Relaxed structures: Pm-3m HfRu(110) on P4/mbm V3B2(100)

6 cells of HfRu(110) on 5 of V3B2(100), with [001] along [01-1]; the film is strained by +1.1% and −3.8% in the plane and +1.5% along its normal. The learned potential PET-MAD placed the film on the substrate, for up to three pairs of terminations. DFT then relaxed up to 6 Å on each side of the interface, with the rest of the substrate held and the rest of the film rigid, and the same atoms of each slab alone.

The interface (40 B, 36 Hf, 36 Ru and 60 V atoms), relaxed in r2SCAN+rVV10:
172
Lattice="3.0025 5.6981 0 -12.0101 5.6981 0 0 0 38.4" pbc="T T F"
V -1.501 0.887 7.274
V -10.508 6.585 7.274
V -7.506 6.585 7.274
V -4.503 6.585 7.274
V -1.501 6.585 7.274
B -9.008 5.132 7.644
B -6.005 5.132 7.644
B -3.003 5.132 7.644
B 0 5.132 7.644
B -9.008 10.83 7.644
V -6.004 2.876 8.027
V -3.001 2.876 8.027
V 0.001 2.876 8.027
V -9.006 8.574 8.027
V -6.004 8.574 8.027
B 0.001 0.696 8.821
B -9.007 6.394 8.821
B -6.005 6.394 8.821
B -3.002 6.394 8.821
B 0.001 6.394 8.821
V -7.506 4.691 9.188
V -4.503 4.691 9.188
V -1.501 4.691 9.188
V 1.502 4.691 9.188
V -7.506 10.389 9.188
V -1.5 1.856 9.977
V -10.508 7.554 9.977
V -7.505 7.554 9.977
V -4.503 7.554 9.977
V -1.5 7.554 9.977
B -6.005 3.481 10.337
B -3.002 3.481 10.337
B 0 3.481 10.337
B -9.008 9.18 10.337
B -6.005 9.18 10.337
V 0 0.006 11.011
V -9.007 5.705 11.011
V -6.005 5.705 11.011
V -3.002 5.705 11.011
V 0 5.705 11.011
B -3.002 2.221 11.618
B 0 2.221 11.618
B -9.007 7.919 11.618
B -6.005 7.919 11.618
B -3.002 7.919 11.618
V -7.506 3.864 12
V -4.503 3.864 12
V -1.501 3.864 12
V 1.502 3.864 12
V -7.506 9.562 12
V -1.501 1.012 12.829
V -10.506 6.717 12.836
V -7.507 6.717 12.836
V -4.504 6.716 12.834
V -1.505 6.713 12.831
B -9.006 5.069 13.222
B -6.003 5.067 13.218
B -3.01 5.065 13.209
B -0.004 5.063 13.202
B -9.003 10.762 13.213
V 0 2.849 13.824
V -6.004 2.851 13.842
V -3.011 2.85 13.825
V -9.005 8.547 13.839
V -6.003 8.552 13.822
B 0.009 0.631 14.491
B -9.011 6.322 14.511
B -6.004 6.328 14.493
B -3.003 6.325 14.487
B -0.01 6.324 14.475
V -7.502 4.705 14.847
V -4.501 4.692 14.848
V -1.515 4.687 14.815
V 1.499 4.696 14.832
V -7.509 10.399 14.849
V -1.511 1.825 15.643
V -10.497 7.525 15.717
V -7.518 7.531 15.658
V -4.486 7.526 15.671
V -1.51 7.503 15.704
B -5.981 3.498 16.023
B -3.039 3.483 16.007
B -0.016 3.488 15.978
B -8.995 9.207 16.034
B -6.013 9.225 15.961
V -0.004 5.701 16.713
V -11.975 5.734 16.753
V -3.039 5.709 16.756
V -6 5.762 16.812
V -8.941 5.737 16.857
B -6.055 7.964 17.188
B -3.017 2.253 17.331
B -0.048 2.297 17.305
B -2.978 7.948 17.383
B -9.031 8.023 17.356
V -7.518 3.825 17.469
V -1.532 3.896 17.469
V 1.439 3.923 17.48
V -7.424 9.556 17.535
V -4.539 3.894 17.597
Ru -1.425 1.117 18.43
Hf -1.39 6.271 19.184
Hf -10.606 7.166 19.163
Ru -7.952 7.655 19.396
Ru -0.016 3.807 19.501
Ru -4.024 5.537 19.518
Hf -5.244 7.948 19.462
Ru -5.626 2.832 19.633
Ru -9.447 4.776 19.618
Hf -6.772 5.237 19.575
Hf -2.789 3.174 19.721
Hf -9.194 10.22 19.657
Hf -0.681 2.328 21.735
Hf 0.701 5.28 21.706
Ru -1.996 4.742 21.844
Hf -8.783 6.199 21.801
Ru -6.018 6.642 21.836
Hf -3.259 7.08 21.815
Ru -9.995 8.572 21.8
Hf -7.248 9.016 21.823
Ru -3.544 1.886 21.887
Ru -7.522 3.785 21.877
Hf -4.775 4.258 21.884
Ru -11.481 5.708 21.886
Ru -1.5 0.947 24.125
Hf -2.729 3.31 24.133
Ru 0.008 3.794 24.099
Ru -9.505 4.748 24.149
Hf -6.776 5.219 24.147
Ru -4.01 5.688 24.148
Hf -1.243 6.159 24.132
Hf -10.761 7.126 24.132
Ru -8.008 7.6 24.132
Hf -5.255 8.07 24.14
Hf -9.275 9.975 24.121
Ru -5.516 2.837 24.159
Ru -3.503 1.895 26.437
Hf -0.751 2.37 26.437
Ru -7.507 3.794 26.437
Hf -4.754 4.269 26.437
Ru -2.002 4.744 26.437
Hf 0.75 5.219 26.437
Ru -11.51 5.693 26.437
Hf -8.758 6.168 26.437
Ru -6.005 6.643 26.437
Hf -3.253 7.118 26.437
Ru -10.009 8.543 26.437
Hf -7.256 9.017 26.437
Ru -1.501 0.943 28.743
Ru -5.504 2.842 28.743
Ru 0 3.792 28.743
Ru -9.508 4.741 28.743
Ru -4.003 5.691 28.743
Ru -8.007 7.59 28.743
Hf -2.751 3.32 28.8
Hf -6.754 5.22 28.8
Hf -1.249 6.169 28.8
Hf -10.757 7.119 28.8
Hf -5.253 8.069 28.8
Hf -9.256 9.968 28.8
Ru -3.5 1.895 30.896
Ru -7.503 3.794 30.896
Ru -1.998 4.744 30.896
Ru -11.507 5.694 30.896
Ru -6.002 6.644 30.896
Ru -10.005 8.543 30.896
Hf -0.75 2.372 31.148
Hf -4.754 4.271 31.148
Hf 0.751 5.221 31.148
Hf -8.757 6.17 31.148
Hf -3.253 7.12 31.148
Hf -7.256 9.019 31.148

The strained slab of Pm-3m HfRu(110) alone (36 Hf and 36 Ru atoms), relaxed in r2SCAN+rVV10:
72
Lattice="3.0025 5.6981 0 -12.0101 5.6981 0 0 0 25.6" pbc="T T F"
Hf -2.775 3.324 6.99
Hf -6.778 5.223 6.99
Hf -1.274 6.173 6.99
Hf -10.782 7.123 6.99
Hf -5.277 8.072 6.99
Hf -9.281 9.972 6.99
Ru -1.524 0.95 7.2
Ru -5.527 2.849 7.2
Ru -0.022 3.799 7.2
Ru -9.53 4.748 7.2
Ru -4.026 5.698 7.2
Ru -8.029 7.597 7.2
Hf -0.773 2.375 9.321
Hf -4.777 4.274 9.321
Hf 0.728 5.224 9.321
Hf -8.78 6.173 9.32
Hf -3.275 7.123 9.321
Hf -7.279 9.022 9.32
Ru -3.525 1.9 9.362
Ru -7.529 3.799 9.362
Ru -2.024 4.749 9.362
Ru -11.532 5.698 9.362
Ru -6.027 6.648 9.362
Ru -10.031 8.547 9.362
Ru -1.524 0.95 11.664
Ru -5.527 2.849 11.664
Hf -2.775 3.324 11.651
Ru -0.023 3.799 11.665
Ru -9.531 4.749 11.664
Hf -6.778 5.224 11.651
Ru -4.026 5.699 11.664
Hf -1.274 6.173 11.651
Hf -10.782 7.123 11.651
Ru -8.029 7.598 11.664
Hf -5.277 8.073 11.651
Hf -9.28 9.972 11.651
Ru -3.526 1.9 13.956
Hf -0.773 2.375 13.956
Ru -7.529 3.799 13.956
Hf -4.777 4.274 13.956
Ru -2.024 4.749 13.956
Hf 0.728 5.224 13.956
Ru -11.532 5.699 13.956
Hf -8.78 6.173 13.956
Ru -6.028 6.648 13.956
Hf -3.275 7.123 13.956
Ru -10.031 8.548 13.956
Hf -7.279 9.023 13.956
Ru -1.523 0.948 16.263
Ru -5.527 2.847 16.263
Hf -2.773 3.326 16.319
Ru -0.022 3.797 16.263
Ru -9.53 4.747 16.263
Hf -6.776 5.225 16.319
Ru -4.025 5.696 16.263
Hf -1.272 6.175 16.319
Hf -10.78 7.124 16.319
Ru -8.029 7.596 16.263
Hf -5.275 8.074 16.319
Hf -9.278 9.973 16.319
Ru -3.522 1.9 18.415
Ru -7.525 3.8 18.415
Ru -2.021 4.749 18.415
Ru -11.529 5.699 18.415
Ru -6.024 6.649 18.415
Ru -10.028 8.548 18.415
Hf -0.773 2.377 18.667
Hf -4.776 4.276 18.667
Hf 0.729 5.226 18.667
Hf -8.779 6.175 18.667
Hf -3.275 7.125 18.667
Hf -7.278 9.024 18.667

The interface (40 B, 36 Hf, 36 Ru and 60 V atoms), relaxed in r2SCAN+rVV10:
172
Lattice="3.0025 5.6981 0 -12.0101 5.6981 0 0 0 38.4" pbc="T T F"
V 0.001 0.188 7.227
V -9.007 5.886 7.227
V -6.004 5.886 7.227
V -3.002 5.886 7.227
V 0.001 5.886 7.227
B -3.004 2.226 7.915
B -0.002 2.226 7.915
B -9.009 7.924 7.915
B -6.007 7.924 7.915
B -3.004 7.924 7.915
V -7.507 3.823 8.196
V -4.505 3.823 8.196
V -1.503 3.823 8.196
V 1.5 3.823 8.196
V -7.508 9.521 8.196
V -1.502 0.963 8.959
V -10.509 6.661 8.959
V -7.507 6.661 8.959
V -4.504 6.661 8.959
V -1.502 6.661 8.959
B -9.008 5.029 9.326
B -6.006 5.029 9.326
B -3.003 5.029 9.326
B -0.001 5.029 9.326
B -9.008 10.727 9.326
V -6.005 2.857 10.009
V -3.002 2.857 10.009
V 0 2.857 10.009
V -9.008 8.555 10.009
V -6.005 8.555 10.009
B 0 0.626 10.628
B -9.008 6.324 10.628
B -6.005 6.324 10.628
B -3.003 6.324 10.628
B 0 6.324 10.628
V -7.506 4.685 11.018
V -4.503 4.685 11.018
V -1.501 4.685 11.018
V 1.502 4.685 11.018
V -7.506 10.383 11.018
V -1.501 1.834 11.83
V -10.509 7.532 11.83
V -7.506 7.532 11.83
V -4.504 7.532 11.83
V -1.501 7.532 11.83
B -6.006 3.483 12.207
B -3.003 3.483 12.207
B -0.001 3.484 12.207
B -9.008 9.182 12.207
B -6.006 9.182 12.207
V -9.008 5.689 12.836
V -6.004 5.687 12.845
V -3.004 5.69 12.836
V 0.01 5.689 12.841
V -9.004 11.389 12.851
B -2.995 2.218 13.467
B 0.003 2.223 13.482
B -9.009 7.913 13.467
B -6.004 7.914 13.464
B -3.003 7.921 13.47
V -7.505 3.876 13.867
V -4.502 3.87 13.873
V -1.494 3.869 13.869
V 1.506 3.873 13.867
V -7.502 9.57 13.871
V -7.503 6.702 14.648
V -4.505 6.698 14.635
V -1.49 6.7 14.624
V -1.488 1.009 14.661
V -10.515 6.701 14.652
B -8.999 5.061 15.065
B -6.008 5.061 15.106
B -2.996 5.057 15.055
B 0.027 5.063 15.075
B -8.995 10.762 15.11
V -6.006 2.856 15.71
V -3.014 2.857 15.677
V -0.009 2.859 15.729
V -9.006 8.55 15.678
V -6.005 8.548 15.657
B -2.985 6.343 16.223
B -9.017 6.356 16.228
B 0.001 6.356 16.247
B -6.018 6.36 16.312
B -0.009 0.634 16.354
V -1.478 4.738 16.665
V -4.474 4.763 16.733
V -7.525 4.746 16.767
V 1.527 4.725 16.773
V -7.419 10.433 16.762
V -10.512 7.535 17.349
V -7.614 7.523 17.383
V -4.447 7.533 17.375
V -1.517 7.496 17.399
V -1.556 1.807 17.457
B -3.108 3.438 17.809
B -6.048 8.975 17.777
B -8.904 9.237 17.779
B -5.989 3.395 17.875
B 0.01 3.494 17.937
Hf -11.712 5.717 19.242
Ru -4.762 4.215 19.463
Hf -2.086 4.904 19.458
Ru 0.546 5.287 19.465
Ru -8.884 6.232 19.511
Hf -6.041 6.603 19.451
Ru -7.391 9.07 19.519
Hf -7.65 3.869 19.586
Ru -3.222 7.314 19.615
Ru -0.774 2.481 19.733
Hf -10.139 8.638 19.684
Hf -3.431 1.963 19.798
Hf -9.626 4.832 21.795
Ru -6.809 5.28 21.841
Hf -4.064 5.772 21.836
Hf -8.063 7.625 21.825
Hf -1.515 0.977 21.934
Hf -5.58 2.925 21.895
Ru -2.795 3.412 21.942
Hf -0.08 3.891 21.927
Ru -1.315 6.234 21.947
Ru -10.837 7.18 21.902
Ru -5.347 8.127 21.861
Ru -9.325 10.029 21.869
Hf -3.57 1.967 24.209
Ru -0.808 2.437 24.208
Hf -7.593 3.865 24.174
Ru -4.827 4.34 24.188
Hf -2.08 4.822 24.207
Ru 0.698 5.286 24.207
Hf -11.554 5.753 24.202
Ru -8.818 6.228 24.172
Hf -6.074 6.709 24.178
Ru -3.332 7.193 24.187
Hf -10.057 8.6 24.188
Ru -7.325 9.079 24.169
Hf -1.567 1.013 26.494
Hf -5.571 2.912 26.494
Ru -2.818 3.387 26.494
Hf -0.066 3.862 26.494
Hf -9.574 4.811 26.494
Ru -6.822 5.286 26.494
Hf -4.069 5.761 26.494
Ru -1.317 6.236 26.494
Ru -10.825 7.186 26.494
Hf -8.073 7.66 26.494
Ru -5.32 8.135 26.494
Ru -9.324 10.035 26.494
Ru -0.816 2.435 28.8
Ru -4.819 4.334 28.8
Ru 0.685 5.284 28.8
Ru -8.823 6.234 28.8
Ru -3.318 7.183 28.8
Ru -7.321 9.083 28.8
Hf -3.567 1.963 28.857
Hf -7.57 3.863 28.857
Hf -2.065 4.813 28.857
Hf -11.573 5.762 28.857
Hf -6.069 6.712 28.857
Hf -10.072 8.611 28.857
Ru -2.815 3.387 30.953
Ru -6.818 5.287 30.953
Ru -1.313 6.236 30.953
Ru -10.821 7.186 30.953
Ru -5.317 8.136 30.953
Ru -9.32 10.035 30.953
Hf -1.566 1.015 31.205
Hf -5.57 2.914 31.205
Hf -0.065 3.864 31.205
Hf -9.573 4.813 31.205
Hf -4.069 5.763 31.205
Hf -8.072 7.662 31.205

The interface (40 B, 36 Hf, 36 Ru and 60 V atoms), relaxed in r2SCAN+rVV10:
172
Lattice="3.0025 5.6981 0 -12.0101 5.6981 0 0 0 38.4" pbc="T T F"
B -3.003 2.272 7.25
B 0 2.272 7.25
B -9.008 7.971 7.25
B -6.005 7.971 7.25
B -3.003 7.971 7.25
V -7.507 3.751 7.474
V -4.505 3.751 7.474
V -1.502 3.751 7.474
V 1.5 3.751 7.474
V -7.507 9.449 7.474
V -1.503 0.983 8.169
V -10.51 6.681 8.169
V -7.508 6.681 8.169
V -4.505 6.681 8.169
V -1.503 6.681 8.169
B -9.007 5.019 8.591
B -6.004 5.019 8.591
B -3.002 5.019 8.591
B 0.001 5.019 8.591
B -9.007 10.716 8.591
V -3.002 2.848 9.283
V 0 2.848 9.283
V -9.007 8.546 9.283
V -6.005 8.546 9.283
V -3.002 8.546 9.283
B -0.001 0.637 9.819
B -9.008 6.335 9.819
B -6.006 6.335 9.819
B -3.003 6.335 9.819
B -0.001 6.335 9.819
V -7.506 4.699 10.267
V -4.503 4.699 10.267
V -1.501 4.699 10.267
V 1.502 4.699 10.267
V -7.506 10.397 10.267
V -1.501 1.827 11.064
V -10.509 7.525 11.064
V -7.506 7.525 11.064
V -4.504 7.525 11.064
V -1.501 7.525 11.064
B -6.005 3.487 11.453
B -3.002 3.487 11.453
B 0 3.487 11.453
B -9.007 9.185 11.453
B -6.005 9.185 11.453
V 0 0.005 12.072
V -9.007 5.702 12.072
V -6.005 5.702 12.072
V -3.002 5.702 12.072
V 0 5.703 12.072
B -2.999 2.224 12.728
B 0 2.222 12.727
B -9.012 7.911 12.707
B -6.004 7.915 12.716
B -3.002 7.919 12.709
V -7.509 3.865 13.09
V -4.493 3.868 13.095
V -1.501 3.863 13.1
V 1.498 3.863 13.088
V -7.506 9.559 13.088
V -1.502 1.022 13.9
V -10.514 6.703 13.908
V -7.509 6.705 13.898
V -4.499 6.708 13.903
V -1.497 6.72 13.907
B -9.027 5.055 14.28
B -5.996 5.061 14.264
B -2.981 5.071 14.297
B -0.019 5.061 14.28
B -9.002 10.757 14.277
V -9.007 8.512 14.902
V -6.015 8.528 14.941
V -2.989 8.519 14.908
V 0.014 2.832 14.985
V -2.992 2.867 14.983
B -9.018 6.326 15.549
B -6.003 6.338 15.536
B -0.022 6.374 15.512
B 0.001 0.613 15.564
B -2.977 6.347 15.57
V -7.508 4.688 15.884
V -4.484 4.69 15.911
V 1.486 4.678 15.861
V -1.487 4.695 15.996
V -7.528 10.363 15.955
V -1.503 1.843 16.702
V -4.499 7.508 16.717
V -10.494 7.445 16.779
V -7.533 7.517 16.784
V -1.492 7.595 16.895
B -6.025 3.5 16.962
B -9.093 9.14 16.988
B -5.983 9.138 17.122
B 0.105 3.46 17.34
B -2.88 3.514 17.364
V -6.003 5.557 17.623
V 0.116 5.723 17.567
V -8.893 5.578 17.676
V -3.093 5.703 17.718
V 2.672 5.612 17.768
Ru -6.327 8.778 19.21
Hf -6.579 3.55 19.316
Hf -9.105 8.352 19.294
Ru 0.201 2.106 19.401
Hf -1.145 4.357 19.361
Hf -2.596 1.697 19.521
Ru -3.91 4.077 19.541
Ru -7.683 6.042 19.64
Hf -10.533 5.466 19.725
Ru -2.273 6.879 19.659
Ru 1.658 4.959 19.762
Hf -4.971 6.526 19.764
Hf -4.57 2.615 21.85
Ru -1.82 3.051 21.841
Hf 0.91 3.533 21.832
Hf -0.582 0.708 21.895
Hf -8.518 4.492 21.857
Ru -5.811 4.981 21.913
Hf -3.022 5.42 21.884
Ru -0.326 5.919 21.893
Ru -9.822 6.884 21.873
Hf -7.092 7.389 21.869
Ru -4.284 7.848 21.936
Ru -8.305 9.718 21.894
Hf -2.571 1.646 24.183
Ru 0.188 2.125 24.182
Hf -6.554 3.56 24.196
Ru -3.801 4.024 24.186
Hf -1.055 4.497 24.185
Ru 1.689 4.969 24.183
Hf -10.56 5.448 24.186
Ru -7.815 5.933 24.178
Hf -5.059 6.402 24.187
Ru -2.307 6.877 24.196
Hf -9.072 8.305 24.18
Ru -6.306 8.777 24.184
Hf -0.557 0.703 26.488
Hf -4.561 2.602 26.488
Ru -1.808 3.077 26.488
Hf 0.944 3.552 26.488
Hf -8.564 4.501 26.488
Ru -5.812 4.976 26.488
Hf -3.059 5.451 26.488
Ru -0.307 5.926 26.488
Ru -9.815 6.876 26.488
Hf -7.063 7.351 26.488
Ru -4.31 7.825 26.488
Ru -8.314 9.725 26.488
Ru 0.194 2.125 28.794
Ru -3.809 4.024 28.794
Ru 1.695 4.974 28.794
Ru -7.813 5.924 28.794
Ru -2.308 6.873 28.794
Ru -6.311 8.773 28.794
Hf -2.557 1.653 28.85
Hf -6.56 3.553 28.85
Hf -1.056 4.503 28.85
Hf -10.563 5.452 28.85
Hf -5.059 6.402 28.85
Hf -9.062 8.301 28.85
Ru -1.805 3.077 30.947
Ru -5.808 4.977 30.947
Ru -0.303 5.926 30.947
Ru -9.812 6.876 30.947
Ru -4.307 7.826 30.947
Ru -8.31 9.725 30.947
Hf -0.557 0.705 31.199
Hf -4.56 2.604 31.199
Hf 0.945 3.554 31.199
Hf -8.563 4.503 31.199
Hf -3.059 5.453 31.199
Hf -7.062 7.352 31.199
